Relaxed structures: P42/mnm RuO2(110) on P-6m2 ZrTe(11-20)

5 cells of RuO2(110) on 4 of ZrTe(11-20), with [1-10] along [1-100]; the film is strained by +3.8% and −0.4% in the plane and +0.0% along its normal. The learned potential PET-MAD placed the film on the substrate, for up to three pairs of terminations. DFT then relaxed up to 6 Å on each side of the interface, with the rest of the substrate held and the rest of the film rigid, and the same atoms of each slab alone.

The interface (80 O, 40 Ru, 28 Te and 28 Zr atoms), relaxed in r2SCAN+rVV10:
176
Lattice="0 6.5565 0 -15.4939 0 0 0 0 38.4" pbc="T T F"
Te -13.558 4.064 6.628
Te -9.685 4.064 6.628
Te -5.811 4.064 6.628
Te -1.938 4.064 6.628
Zr -11.625 6.012 7.525
Zr -7.751 6.012 7.525
Zr -3.878 6.012 7.525
Zr -0.004 6.012 7.525
Zr -11.619 3.297 8.847
Zr -7.746 3.297 8.847
Zr -3.872 3.297 8.847
Zr 0.001 3.297 8.847
Te -13.558 1.07 8.884
Te -9.685 1.07 8.884
Te -5.811 1.07 8.884
Te -1.938 1.07 8.884
Te -13.557 4.335 10.772
Te -9.684 4.335 10.772
Te -5.811 4.335 10.772
Te -1.937 4.335 10.772
Zr -11.62 6.511 10.79
Zr -7.747 6.511 10.79
Zr -3.873 6.511 10.79
Zr 0 6.511 10.79
Te -13.557 1.093 12.677
Te -9.684 1.093 12.677
Te -5.81 1.093 12.677
Te -1.937 1.093 12.677
Zr -11.62 3.278 12.677
Zr -7.747 3.278 12.677
Zr -3.873 3.278 12.677
Zr 0 3.278 12.677
Te -13.57 4.376 14.542
Te -9.671 4.376 14.542
Zr -11.621 6.519 14.513
Zr -7.714 6.548 14.55
Zr -0.033 6.548 14.55
Zr -3.874 0.014 14.616
Te -5.784 4.351 14.606
Te -1.963 4.351 14.606
Zr -11.621 3.201 16.313
Zr -15.465 3.212 16.373
Zr -7.776 3.212 16.373
Te -13.562 0.957 16.481
Te -9.679 0.957 16.482
Zr -3.874 3.231 16.535
Te -5.808 0.993 16.616
Te -1.939 0.993 16.616
Te -13.441 4.025 18.374
Te -9.801 4.025 18.374
Te -6.099 4.242 18.436
Te -1.649 4.241 18.436
Zr -15.082 6.498 19.014
Zr -8.162 6.498 19.015
Zr -11.622 6.4 19.051
Zr -3.874 6.046 19.338
O -13.245 0.903 19.634
O -9.999 0.903 19.634
O -6.931 1.179 19.849
O -0.818 1.178 19.849
O -3.875 1.383 19.821
O -14.764 5.773 20.937
O -8.48 5.773 20.937
O -5.317 5.785 20.892
O -2.432 5.785 20.892
O -11.622 5.755 20.996
Ru -13.196 4.408 21.11
Ru -10.047 4.408 21.111
Ru -6.915 4.419 21.118
Ru -0.834 4.419 21.119
Ru -5.425 1.249 21.217
Ru -2.325 1.249 21.217
Ru -14.721 1.289 21.228
Ru -11.622 1.274 21.237
Ru -8.523 1.289 21.228
O -14.777 3.218 21.19
O -11.622 3.203 21.174
O -8.466 3.218 21.191
O -5.406 3.142 21.318
O -2.344 3.142 21.318
Ru -3.875 4.277 21.312
O -13.167 1.31 22.4
O -10.077 1.31 22.4
O -6.973 1.266 22.404
O -3.875 1.252 22.411
O -0.777 1.264 22.404
O -13.173 4.685 23.034
O -10.07 4.685 23.034
O -6.974 4.711 23.044
O -0.776 4.711 23.044
O -3.875 4.793 23.135
O -14.712 0.133 24.32
O -11.622 0.133 24.317
O -8.533 0.133 24.321
O -5.432 0.141 24.332
O -2.318 0.141 24.332
Ru -13.167 1.421 24.32
Ru -10.077 1.421 24.32
Ru -6.98 1.418 24.316
Ru -3.875 1.421 24.311
Ru -0.771 1.418 24.316
O -14.721 2.707 24.273
O -11.622 2.708 24.284
O -8.523 2.707 24.273
O -5.425 2.713 24.274
O -2.326 2.713 24.275
Ru -14.719 4.711 24.27
Ru -11.622 4.711 24.269
Ru -8.525 4.711 24.27
Ru -5.439 4.721 24.301
Ru -2.311 4.722 24.301
O -13.171 4.707 25.522
O -10.072 4.707 25.522
O -6.974 4.707 25.522
O -3.875 4.707 25.522
O -0.776 4.707 25.522
O -13.171 1.428 26.224
O -10.073 1.428 26.224
O -6.974 1.428 26.224
O -3.875 1.428 26.224
O -0.776 1.428 26.224
Ru -14.721 1.428 27.444
Ru -11.622 1.428 27.444
Ru -8.523 1.428 27.444
Ru -5.424 1.428 27.444
Ru -2.326 1.428 27.444
O -14.72 3.435 27.455
O -11.621 3.435 27.455
O -8.522 3.435 27.455
O -5.423 3.435 27.455
O -2.325 3.435 27.455
Ru -13.171 4.709 27.472
Ru -10.072 4.709 27.472
Ru -6.973 4.709 27.472
Ru -3.875 4.709 27.472
Ru -0.776 4.709 27.472
O -14.72 5.978 27.457
O -11.622 5.978 27.457
O -8.523 5.978 27.457
O -5.424 5.978 27.457
O -2.325 5.978 27.457
O -13.172 1.428 28.664
O -10.073 1.428 28.664
O -6.975 1.428 28.664
O -3.876 1.428 28.664
O -0.777 1.428 28.664
O -13.171 4.707 29.412
O -10.073 4.707 29.412
O -6.974 4.707 29.412
O -3.875 4.707 29.412
O -0.776 4.707 29.412
Ru -13.173 1.432 30.523
Ru -10.075 1.432 30.523
Ru -6.976 1.432 30.523
Ru -3.877 1.432 30.523
Ru -0.778 1.432 30.523
O -14.724 0.185 30.681
O -11.625 0.185 30.681
O -8.526 0.185 30.681
O -5.428 0.185 30.681
O -2.329 0.185 30.681
O -14.722 2.678 30.681
O -11.623 2.678 30.681
O -8.525 2.678 30.681
O -5.426 2.678 30.681
O -2.327 2.678 30.681
Ru -14.726 4.709 30.703
Ru -11.627 4.709 30.703
Ru -8.528 4.709 30.703
Ru -5.429 4.709 30.703
Ru -2.331 4.709 30.703
O -13.178 4.71 31.779
O -10.08 4.71 31.779
O -6.981 4.71 31.779
O -3.882 4.71 31.779
O -0.783 4.71 31.779

The strained slab of P42/mnm RuO2(110) alone (80 O and 40 Ru atoms), relaxed in r2SCAN+rVV10:
120
Lattice="0 6.5565 0 -15.4939 0 0 0 0 25.6" pbc="T T F"
O -13.171 1.418 6.901
O -10.072 1.418 6.901
O -6.973 1.418 6.901
O -3.874 1.418 6.901
O -0.775 1.418 6.902
Ru -14.72 1.417 7.977
Ru -11.621 1.417 7.976
Ru -8.522 1.417 7.977
Ru -5.423 1.417 7.977
Ru -2.325 1.417 7.977
O -14.72 3.446 8.032
O -11.621 3.446 8.032
O -8.522 3.446 8.032
O -5.423 3.446 8.032
O -2.324 3.446 8.032
O -14.719 5.946 8.032
O -11.621 5.946 8.032
O -8.522 5.946 8.033
O -5.423 5.946 8.032
O -2.324 5.946 8.032
Ru -13.17 4.696 8.178
Ru -10.071 4.696 8.178
Ru -6.972 4.696 8.178
Ru -3.874 4.696 8.178
Ru -0.775 4.696 8.178
O -13.17 1.417 9.288
O -10.072 1.417 9.288
O -6.973 1.417 9.288
O -3.874 1.417 9.288
O -0.775 1.418 9.288
O -13.17 4.695 10.026
O -10.071 4.695 10.026
O -6.972 4.695 10.026
O -3.874 4.695 10.026
O -0.775 4.695 10.026
O -14.719 0.138 11.219
O -11.621 0.138 11.219
O -8.522 0.138 11.219
O -5.423 0.138 11.219
O -2.324 0.138 11.219
Ru -13.17 1.416 11.202
Ru -10.071 1.416 11.202
Ru -6.973 1.416 11.202
Ru -3.874 1.416 11.202
Ru -0.775 1.416 11.202
O -14.719 2.694 11.22
O -11.621 2.694 11.219
O -8.522 2.694 11.22
O -5.423 2.694 11.22
O -2.324 2.694 11.22
Ru -14.719 4.694 11.239
Ru -11.62 4.694 11.239
Ru -8.522 4.694 11.239
Ru -5.423 4.694 11.239
Ru -2.324 4.694 11.239
O -13.17 4.695 12.45
O -10.071 4.695 12.45
O -6.972 4.695 12.45
O -3.873 4.695 12.45
O -0.775 4.695 12.45
O -13.17 1.416 13.152
O -10.071 1.416 13.152
O -6.972 1.416 13.152
O -3.873 1.416 13.152
O -0.775 1.416 13.152
Ru -14.719 1.417 14.372
Ru -11.62 1.417 14.372
Ru -8.522 1.417 14.372
Ru -5.423 1.417 14.372
Ru -2.324 1.417 14.372
O -14.718 3.424 14.383
O -11.62 3.424 14.383
O -8.521 3.424 14.383
O -5.422 3.424 14.383
O -2.323 3.424 14.383
Ru -13.169 4.697 14.399
Ru -10.071 4.697 14.399
Ru -6.972 4.697 14.399
Ru -3.873 4.697 14.399
Ru -0.774 4.697 14.399
O -14.719 5.967 14.385
O -11.62 5.967 14.385
O -8.521 5.967 14.385
O -5.423 5.967 14.385
O -2.324 5.967 14.385
O -13.171 1.417 15.592
O -10.072 1.417 15.592
O -6.973 1.417 15.592
O -3.874 1.417 15.592
O -0.775 1.417 15.592
O -13.17 4.696 16.339
O -10.071 4.696 16.339
O -6.972 4.696 16.339
O -3.873 4.696 16.339
O -0.775 4.696 16.339
Ru -13.172 1.421 17.451
Ru -10.073 1.421 17.451
Ru -6.974 1.421 17.451
Ru -3.876 1.421 17.451
Ru -0.777 1.421 17.451
O -14.722 0.174 17.609
O -11.623 0.174 17.609
O -8.525 0.174 17.609
O -5.426 0.174 17.609
O -2.327 0.174 17.609
O -14.721 2.667 17.609
O -11.622 2.667 17.609
O -8.523 2.667 17.609
O -5.424 2.667 17.609
O -2.326 2.667 17.609
Ru -14.724 4.697 17.63
Ru -11.626 4.697 17.63
Ru -8.527 4.697 17.63
Ru -5.428 4.697 17.63
Ru -2.329 4.697 17.63
O -13.177 4.699 18.707
O -10.078 4.699 18.707
O -6.979 4.699 18.707
O -3.881 4.699 18.707
O -0.782 4.699 18.707
